Relaxed structures from a DFT study of S at the Σ9 (221)[1-10] symmetric tilt grain boundary in fcc Rh

They can include metastable forms and reference structures, such as a clean host or a free molecule. Learned potentials proposed many of the starting structures, and made any amorphous part.

A bicrystal and its third vector (Rh152S), relaxed in r2SCAN:
153
Lattice="5.3749 8.0623 0.0071 -5.3749 8.0623 0.0071 0 0.0216 24.7252" pbc="T T T"
Rh 0.669 2.043 0.543
Rh -2.015 10.105 0.543
Rh 0.672 10.104 0.548
Rh 3.358 10.104 0.548
Rh -0.674 4.204 1.092
Rh 2.014 4.205 1.096
Rh -0.672 12.266 1.1
Rh 2.014 12.265 1.1
Rh -2.016 6.541 1.675
Rh 0.671 6.54 1.689
Rh 3.358 6.54 1.682
Rh 0.671 14.604 1.682
Rh -3.36 8.726 2.37
Rh -0.672 8.726 2.367
Rh 2.014 8.727 2.377
Rh 4.701 8.726 2.367
Rh 0.672 2.915 3.01
Rh -2.018 10.978 3.01
Rh 0.671 10.977 3.016
Rh 3.358 10.977 3.016
Rh -3.36 5.161 3.601
Rh -0.675 5.162 3.601
Rh 2.014 5.165 3.606
Rh -0.671 13.225 3.608
Rh -4.705 7.38 4.237
Rh -2.016 7.38 4.237
Rh 3.359 7.386 4.244
Rh 0.67 7.386 4.251
Rh -0.672 1.566 4.897
Rh -3.36 9.618 4.882
Rh -0.674 9.629 4.904
Rh 2.014 9.63 4.914
Rh -2.017 3.828 5.516
Rh 0.672 3.826 5.514
Rh -2.017 11.889 5.514
Rh 0.671 11.891 5.523
Rh -3.36 6.041 6.15
Rh -0.674 6.044 6.152
Rh 2.014 6.047 6.15
Rh -0.672 14.106 6.159
Rh -4.698 8.268 6.776
Rh -2.023 8.268 6.769
Rh 0.668 8.271 6.789
Rh 3.361 8.271 6.789
Rh -0.674 2.463 7.392
Rh -3.36 10.508 7.373
Rh -0.672 10.525 7.399
Rh 2.015 10.53 7.407
Rh 0.667 4.697 8.037
Rh -2.013 12.759 8.037
Rh -2.017 4.703 8.065
Rh 0.671 12.766 8.072
Rh -3.36 6.917 8.691
Rh -0.685 6.929 8.677
Rh 2.014 6.945 8.676
Rh -0.661 14.991 8.684
Rh 0.667 1.1 9.281
Rh -2.013 9.162 9.281
Rh 0.665 9.187 9.301
Rh 3.364 9.187 9.301
Rh 2.015 3.3 9.888
Rh -0.701 3.353 9.936
Rh -0.645 11.416 9.943
Rh 2.015 11.436 9.971
Rh 0.636 5.617 10.608
Rh 3.393 5.618 10.601
Rh -2.017 5.547 10.668
Rh 0.671 13.609 10.675
Rh -3.361 7.865 11.183
Rh -0.667 7.876 11.188
Rh 4.696 7.876 11.188
Rh 2.014 7.957 11.181
Rh 0.647 1.925 11.822
Rh -1.992 9.988 11.823
Rh 0.665 10.069 11.816
Rh 3.364 10.069 11.816
S 2.014 4.242 11.883
Rh -3.36 6.068 12.916
Rh -0.704 6.089 12.941
Rh -0.641 14.151 12.948
Rh 2.015 6.257 12.958
Rh -2.027 3.896 13.483
Rh 0.681 11.958 13.49
Rh 0.609 3.854 13.578
Rh -1.955 11.917 13.578
Rh -0.678 1.558 14.081
Rh -3.36 9.619 14.11
Rh -0.667 9.621 14.088
Rh 2.015 9.626 14.078
Rh -4.701 7.441 14.772
Rh -2.02 7.441 14.772
Rh 0.654 7.443 14.799
Rh 3.376 7.443 14.792
Rh -3.36 5.193 15.413
Rh -0.674 5.195 15.425
Rh -0.671 13.257 15.432
Rh 2.015 5.204 15.474
Rh 0.673 11.004 16.015
Rh 3.357 11.004 16.015
Rh 0.673 2.934 16.055
Rh -2.018 10.997 16.055
Rh -3.36 8.777 16.675
Rh -0.676 8.782 16.671
Rh 2.015 8.786 16.667
Rh 4.706 8.782 16.671
Rh -2.022 6.539 17.321
Rh 0.666 6.54 17.329
Rh 3.364 6.54 17.322
Rh 0.676 14.602 17.328
Rh -0.676 4.275 17.933
Rh -0.669 12.337 17.94
Rh 2.015 12.339 17.932
Rh 2.015 4.272 17.953
Rh 0.671 2.055 18.588
Rh -2.016 10.118 18.588
Rh 0.671 10.121 18.567
Rh 3.359 10.121 18.567
Rh -3.36 7.903 19.204
Rh -0.674 7.903 19.2
Rh 2.015 7.902 19.202
Rh 4.703 7.903 19.2
Rh -2.018 5.641 19.81
Rh 0.67 5.642 19.819
Rh 3.36 5.642 19.812
Rh 0.673 13.704 19.818
Rh -0.674 3.401 20.47
Rh 2.015 3.401 20.483
Rh -0.671 11.463 20.477
Rh 2.015 11.462 20.472
Rh 0.671 1.179 21.123
Rh -2.016 9.241 21.123
Rh 0.672 9.24 21.113
Rh 3.357 9.24 21.113
Rh -3.36 6.989 21.706
Rh -0.674 6.99 21.702
Rh 2.015 6.989 21.707
Rh -0.671 15.052 21.709
Rh -2.017 4.74 22.348
Rh 0.671 4.741 22.359
Rh -2.016 12.803 22.359
Rh 0.672 12.802 22.355
Rh -0.674 2.558 23.036
Rh -0.671 10.62 23.043
Rh 2.015 10.62 23.041
Rh -3.36 10.619 23.052
Rh -4.704 8.279 23.63
Rh -2.016 8.279 23.623
Rh 0.672 8.283 23.617
Rh 3.358 8.283 23.617
Rh -3.36 6.119 24.172
Rh -0.671 6.121 24.172
Rh 2.015 6.125 24.18
Rh -0.675 14.184 24.18

A bicrystal and its third vector (Rh38S), relaxed in r2SCAN:
39
Lattice="2.6874 0 0 0 8.0623 -0.0039 0 -0.012 25.0219" pbc="T T T"
Rh 0.671 2.037 0.545
Rh 2.014 4.201 1.084
Rh 0.671 6.53 1.692
Rh 2.015 0.662 2.366
Rh 0.671 2.917 3.008
Rh 2.015 5.154 3.61
Rh 0.671 7.372 4.248
Rh 2.015 1.563 4.885
Rh 0.671 3.818 5.524
Rh 2.015 6.033 6.166
Rh 0.671 0.225 6.759
Rh 2.014 2.458 7.411
Rh 0.671 4.682 8.059
Rh 2.015 6.936 8.651
Rh 0.671 1.102 9.288
Rh 2.015 3.277 10.022
Rh 0.671 5.656 10.618
Rh 2.015 7.891 11.153
Rh 0.671 1.811 12.021
S 2.015 4.32 12.034
Rh 2.015 6.302 13.122
Rh 0.671 3.783 13.827
Rh 2.015 1.478 14.356
Rh 0.672 7.371 15.088
Rh 2.015 5.139 15.746
Rh 0.671 2.858 16.332
Rh 2.015 0.653 16.965
Rh 0.671 6.47 17.619
Rh 2.015 4.198 18.229
Rh 0.671 1.981 18.886
Rh 2.015 7.827 19.501
Rh 0.671 5.57 20.111
Rh 2.015 3.337 20.774
Rh 0.671 1.113 21.41
Rh 2.015 6.923 22.003
Rh 0.671 4.678 22.657
Rh 2.015 2.494 23.339
Rh 0.672 0.157 23.907
Rh 2.015 6.064 24.476
